Relaxed structures from a DFT study of the aqueous cleavage of the Si-O bond of Si(CH3)3-OSiH3 (a cluster model of a low-k organosilicate) by H2F3⁻; 3 further explicit waters

They can include metastable forms and fragments. Learned potentials proposed many of the starting structures.

The reactants' complex (3 C, 3 F, 20 H, 4 O and 2 Si atoms, charge -1, singlet), relaxed in B3LYP-D4 in a continuum of water:
32
pbc="F F F"
C 1.259 -0.782 -2.989
Si 0.839 0.382 -1.598
C -0.833 1.16 -1.822
C 2.17 1.655 -1.339
O 0.742 -0.539 -0.17
Si 1.737 -1.708 0.476
F -3.512 0.655 0.731
F -1.705 -2.529 2.51
F -2.314 2.425 1.54
O 0.091 1.302 2.027
O -1.921 -1.366 0.424
O -0.485 -0.517 4.063
H 2.234 -1.271 -2.828
H 1.314 -0.229 -3.942
H 0.492 -1.567 -3.094
H -1.104 1.778 -0.952
H -1.615 0.397 -1.963
H -0.824 1.809 -2.713
H 3.143 1.178 -1.14
H 1.926 2.311 -0.487
H 2.277 2.286 -2.237
H 1.663 -1.602 1.949
H 1.271 -3.045 0.041
H 3.128 -1.491 0.015
H -2.91 1.574 1.145
H 0.266 0.722 1.264
H -0.767 1.741 1.824
H -2.529 -0.58 0.53
H -1.802 -2.027 1.61
H -1.044 -1.001 0.182
H -0.276 0.136 3.355
H -0.91 -1.255 3.587

The products' complex (3 C, 3 F, 20 H, 4 O and 2 Si atoms, charge -1, singlet), relaxed in B3LYP-D4 in a continuum of water:
32
pbc="F F F"
C 0.343 -0.442 2.303
Si 1.898 0.095 1.446
C 3.289 0.431 2.627
C 2.381 -1.032 0.053
O -2.117 0.598 -0.398
Si -2.853 1.317 0.899
F 1.552 1.559 0.734
F 0.655 -0.023 -3.443
F -0.946 -1.657 -3.45
O -3.229 -0.216 -2.903
O -1.242 -2.092 -0.744
O -0.066 1.743 -1.56
H -0.47 -0.606 1.58
H 0.521 -1.393 2.834
H 0.014 0.306 3.042
H 4.174 0.823 2.101
H 3.581 -0.504 3.136
H 2.989 1.158 3.399
H 3.271 -0.654 -0.475
H 2.616 -2.035 0.447
H 1.559 -1.136 -0.673
H -3.947 2.217 0.453
H -3.425 0.239 1.738
H -1.872 2.107 1.683
H 0.615 1.74 -0.863
H -0.11 -0.819 -3.458
H -2.459 -0.753 -3.185
H -2.971 0.091 -2.01
H -1.114 -2.038 -1.714
H -1.553 -1.194 -0.51
H 0.252 1.11 -2.247
H -1.336 1.06 -0.84

An intermediate (3 C, 3 F, 20 H, 4 O and 2 Si atoms, charge -1, singlet), relaxed in B3LYP-D4 in a continuum of water:
32
pbc="F F F"
C -0.527 1.719 1.173
Si 0.121 -0.008 0.795
C -0.32 -1.459 1.91
C 1.035 -0.366 -0.811
O 1.715 0.368 1.736
Si 2.123 0.187 3.315
F -1.539 -0.336 -0.21
F -0.437 3.008 -2.511
F 3.14 1.918 0.526
O -1.98 1.153 -2.317
O -1.853 -2.479 -1.733
O -1.55 -0.963 -4.005
H -0.528 1.886 2.263
H 0.154 2.47 0.739
H -1.54 1.909 0.791
H 0.531 -2.156 1.986
H -0.549 -1.112 2.933
H -1.192 -2.019 1.546
H 2.121 -0.465 -0.67
H 0.856 0.441 -1.54
H 0.659 -1.296 -1.263
H 3.323 1.02 3.587
H 1.03 0.624 4.223
H 2.452 -1.225 3.642
H -1.071 2.216 -2.424
H 2.542 1.267 1.022
H -1.829 0.653 -1.472
H -1.814 0.475 -3.021
H -1.713 -1.729 -1.102
H -1.126 -3.094 -1.554
H -0.629 -1.003 -4.305
H -1.604 -1.603 -3.251
